Relaxed structures from a DFT study of an O vacancy holding one H in amorphous InGaZnO4 of low density (5.53 g/cm³)

They can include metastable forms and reference structures, such as a clean host or a free molecule. Learned potentials proposed many of the starting structures, and made any amorphous part.

A periodic cell (Ga24HIn24O95Zn24, charge +1), relaxed in r2SCAN:
168
Lattice="13.0894 0 0 0 13.0894 0 0 0 13.0894" pbc="T T T"
In 1.279 0.234 0.065
Ga 4.11 0.836 0.12
Ga 9.532 2.446 0.067
O 7.808 2.049 0.223
Zn 3.75 4.064 0.188
O 7.949 9.471 0.161
O 9.669 4.289 0.291
O 9.783 6.891 0.271
In 9.636 10.748 0.322
O 11.459 12.004 0.406
In 12.905 10.385 0.525
O 4.821 2.44 0.608
O 1.865 3.434 0.566
Zn 11.498 7.569 0.834
O 4.224 10.456 0.869
O 0.001 6.217 0.985
O 5.299 7.948 1.056
Zn 5.769 11.63 1.089
O 2.908 0.12 1.401
O 10.66 1.766 1.391
Ga 6.484 2.049 1.372
O 1.376 9.062 1.366
Zn 2.506 10.965 1.442
O 11.199 9.455 1.509
Zn 7.218 8.524 1.602
O 4.252 5.164 1.887
O 8.998 11.998 1.938
In 9.298 5.66 1.976
O 0.72 11.783 1.985
O 6.077 0.326 2.083
Ga 5.549 6.421 2.091
O 7.404 6.593 2.126
In 10.813 12.967 2.272
Ga 1.513 3.384 2.368
O 6.482 10.332 2.44
Zn 4.662 9.293 2.475
O 12.752 3.624 2.588
Ga 11.112 2.827 2.841
O 6.199 3.146 2.869
Zn 4.262 3.522 3.008
H 1.815 4.843 2.978
In 12.973 5.725 3.042
O 11.061 6.824 2.96
Ga 7.96 11.158 3.165
O 2.688 2.339 3.272
O 9.902 4.119 3.296
Zn 1.583 8.753 3.269
O 3.067 9.996 3.339
Zn 2.723 0.434 3.383
In 11.133 9.584 3.576
O 4.829 7.381 3.674
O 9.014 9.759 3.663
O 11.525 11.655 3.735
Ga 0.269 11.569 3.751
Ga 5.86 0.171 3.855
O 11.278 1.3 3.901
O 1.423 6.962 3.854
Zn 3.205 6.234 3.961
O 0.211 9.76 4.386
O 4.236 12.719 4.409
O 7.321 12.272 4.535
Ga 6.663 3.163 4.62
O 3.753 4.457 4.692
O 1.572 12.428 4.667
Ga 10.946 6.712 4.867
O 8.303 2.408 4.992
O 7.436 7.738 5.008
In 3.468 10.875 5.147
O 5.88 1.55 5.195
O 12.425 5.657 5.176
Ga 5.658 8.095 5.2
O 9.374 5.98 5.342
O 10.636 8.479 5.33
Ga 8.789 8.905 5.283
In 9.485 3.983 5.493
O 6.435 4.71 5.517
O 5.317 9.872 5.468
Ga 11.312 1.237 5.746
Zn 1.173 6.434 5.901
In 7.964 0.653 6.026
Zn 2.655 3.437 6.003
O 11.147 3.059 6.114
Ga 4.679 5.323 6.113
O 3.123 6.622 6.111
Ga 0.649 9.673 6.276
Zn 6.684 10.922 6.285
O 9.915 0.295 6.505
O 2.639 1.625 6.451
O 2.462 9.659 6.538
In 4.483 0.77 6.587
In 7.615 6.204 6.551
O 8.299 10.021 6.613
O 5.565 6.919 6.704
O 0.223 7.961 6.747
In 1.353 13.01 6.74
O 12.775 1.096 6.8
O 1.302 4.594 6.975
O 13.012 11.193 7.034
O 3.367 12.122 6.967
O 6.412 12.695 7.095
In 12.419 4.162 7.229
O 4.147 4.171 7.419
O 8.657 4.484 7.562
Zn 3.806 7.568 7.652
O 11.53 5.906 8.014
O 8.532 7.329 8.021
Ga 12.16 7.624 8.069
Zn 8.903 9.219 8.279
In 3.321 10.642 8.4
Zn 9.582 0.266 8.47
O 8.004 1.423 8.511
Zn 2.518 4.703 8.532
O 4.695 9.105 8.473
In 11.51 11.18 8.495
O 11.021 9.007 8.561
O 4.946 1.368 8.678
Ga 6.503 0.375 8.835
Zn 12.748 1.28 8.811
O 9.393 11.329 8.753
In 9.648 5.885 8.93
O 1.311 0.189 8.964
O 12.221 3.107 9.096
Zn 8.072 3.35 9.066
Zn 4.869 3.399 9.066
O 2.817 6.582 9.226
O 11.271 0.131 9.321
O 1.66 10.019 9.417
O 3.01 3.248 9.716
O 13.072 7.531 9.737
In 2.979 1.19 9.837
O 6.46 4.098 9.824
Zn 1.84 8.229 9.907
Ga 5.793 8.755 9.913
O 7.628 9.128 10.003
O 3.584 12.107 10.004
O 6.57 12.124 10.037
O 9.592 4.244 10.326
O 5.346 7.042 10.406
O 12.203 10.92 10.485
In 8.364 11.075 10.548
In 1.096 11.711 10.53
Ga 11.22 3.3 10.624
Zn 13.044 5.88 10.629
O 10.222 6.909 10.732
In 11.571 8.839 10.707
Ga 6.194 5.482 11.004
Ga 3.472 6.372 11.015
Ga 5.037 11.729 11.073
O 5.251 9.92 11.245
O 0.085 0.437 11.525
O 9.881 9.676 11.518
In 11.164 12.956 11.5
O 10.515 1.944 11.639
O 12.13 4.58 11.619
O 1.631 5.832 11.729
O 7.776 6.088 11.699
O 2.943 8.065 11.736
In 8.539 8.067 11.799
O 2.847 1.016 11.902
O 4.535 5.106 11.853
O 9.215 12.296 11.928
Ga 9.614 5.475 11.959
O 12.644 8.53 12.456
O 1.45 11.267 12.55
O 5.343 12.692 12.592
Zn 4.387 8.994 12.71
Zn 0.506 4.558 12.924
In 1.345 7.538 13.054

A periodic cell (Ga24HIn24O95Zn24, charge +1), relaxed in HSE06:
168
Lattice="13.0894 0 0 0 13.0894 0 0 0 13.0894" pbc="T T T"
In 1.289 0.195 0.047
Ga 4.098 0.839 0.102
Ga 9.531 2.446 0.072
Zn 3.782 4.069 0.191
O 7.986 9.447 0.164
O 7.821 2.03 0.266
O 9.645 4.286 0.272
O 9.779 6.876 0.258
In 9.633 10.75 0.311
O 11.446 11.992 0.406
In 12.89 10.38 0.534
O 4.836 2.427 0.575
O 1.881 3.453 0.561
Zn 11.483 7.56 0.862
O 4.214 10.458 0.878
O 0.02 6.226 0.993
O 5.303 7.953 1.072
Zn 5.747 11.644 1.093
O 2.894 0.133 1.385
O 10.674 1.769 1.385
Ga 6.471 2.038 1.379
O 1.36 9.066 1.368
Zn 2.489 10.935 1.443
O 11.203 9.454 1.536
Zn 7.218 8.517 1.593
O 4.294 5.151 1.87
O 9.009 11.992 1.931
In 9.291 5.635 1.956
O 0.719 11.777 1.975
O 6.069 0.32 2.094
Ga 5.558 6.424 2.099
O 7.411 6.579 2.122
In 10.802 12.979 2.259
Ga 1.516 3.389 2.352
O 6.489 10.335 2.429
Zn 4.666 9.302 2.479
O 12.757 3.623 2.588
Ga 11.118 2.831 2.837
O 6.179 3.11 2.892
O 11.047 6.749 2.917
Zn 4.253 3.552 3.031
H 1.814 4.857 2.962
In 12.994 5.719 3.039
Ga 7.951 11.174 3.153
O 2.684 2.352 3.262
O 9.879 4.093 3.284
Zn 1.557 8.765 3.275
Zn 2.725 0.449 3.377
O 3.066 9.984 3.353
In 11.117 9.646 3.586
O 4.847 7.377 3.686
O 9.011 9.802 3.688
Ga 0.275 11.585 3.742
O 11.536 11.692 3.719
Ga 5.851 0.175 3.864
O 11.264 1.308 3.897
O 1.424 6.97 3.86
Zn 3.212 6.286 4.032
O 0.195 9.787 4.389
O 4.231 12.71 4.399
O 7.322 12.285 4.525
Ga 6.654 3.154 4.635
O 3.742 4.477 4.71
O 1.561 12.45 4.664
Ga 10.933 6.697 4.814
O 8.288 2.415 5.026
O 7.448 7.727 5.015
In 3.479 10.874 5.145
O 5.874 1.538 5.209
O 12.425 5.68 5.152
Ga 5.675 8.091 5.208
O 9.386 5.958 5.35
O 10.631 8.464 5.269
Ga 8.791 8.902 5.275
In 9.498 3.969 5.485
O 6.428 4.697 5.533
O 5.323 9.865 5.471
Ga 11.32 1.247 5.738
Zn 1.155 6.447 5.913
In 7.969 0.643 6.013
Zn 2.646 3.445 6.026
O 11.171 3.072 6.102
Ga 4.682 5.32 6.127
O 3.12 6.63 6.138
Ga 0.638 9.691 6.276
Zn 6.693 10.913 6.297
O 2.652 1.622 6.447
O 9.913 0.323 6.498
In 7.626 6.185 6.543
O 2.445 9.701 6.531
In 4.486 0.767 6.597
O 8.296 9.99 6.62
O 5.575 6.911 6.7
In 1.362 13.019 6.733
O 12.777 1.081 6.794
O 0.217 7.983 6.76
O 1.282 4.595 6.995
O 12.995 11.195 7.048
O 3.372 12.127 6.958
O 6.437 12.695 7.094
In 12.412 4.156 7.258
O 4.139 4.183 7.433
O 8.675 4.479 7.559
Zn 3.836 7.545 7.69
O 11.55 5.902 8.041
O 8.522 7.294 8.025
Ga 12.161 7.627 8.079
Zn 8.899 9.182 8.281
In 3.325 10.655 8.393
Zn 9.592 0.271 8.46
O 8.013 1.424 8.531
Zn 2.519 4.699 8.545
O 4.697 9.121 8.479
In 11.497 11.167 8.496
O 11.01 8.994 8.563
O 4.961 1.359 8.665
O 9.398 11.333 8.738
Ga 6.519 0.375 8.831
Zn 12.742 1.258 8.805
In 9.658 5.875 8.923
O 1.319 0.175 8.966
O 12.199 3.085 9.094
Zn 4.866 3.382 9.068
Zn 8.067 3.354 9.062
O 2.816 6.587 9.243
O 11.27 0.115 9.334
O 1.696 10.034 9.435
O 3.007 3.212 9.702
O 13.065 7.551 9.748
In 2.984 1.167 9.832
O 6.454 4.11 9.816
Zn 1.836 8.241 9.929
Ga 5.796 8.769 9.917
O 7.631 9.133 10.003
O 3.633 12.119 9.97
O 6.599 12.134 10.041
O 9.599 4.251 10.325
O 5.34 7.061 10.403
O 12.202 10.892 10.46
In 8.385 11.073 10.525
In 1.063 11.7 10.521
Ga 11.219 3.301 10.631
Zn 13.032 5.896 10.638
O 10.215 6.906 10.721
In 11.564 8.837 10.711
Ga 6.186 5.498 10.985
Ga 3.464 6.387 11.028
Ga 5.06 11.736 11.059
O 5.263 9.93 11.25
O 0.072 0.402 11.537
O 9.88 9.675 11.509
In 11.154 12.967 11.505
O 10.514 1.946 11.644
O 12.15 4.564 11.608
O 1.62 5.863 11.727
O 7.765 6.104 11.684
O 4.532 5.117 11.835
O 2.938 8.068 11.761
In 8.554 8.067 11.792
O 2.835 0.992 11.886
Ga 9.587 5.477 11.947
O 9.226 12.278 11.912
O 12.624 8.536 12.466
O 1.424 11.244 12.534
O 5.329 12.692 12.585
Zn 4.394 9.004 12.713
Zn 0.524 4.572 12.919
In 1.324 7.554 13.055
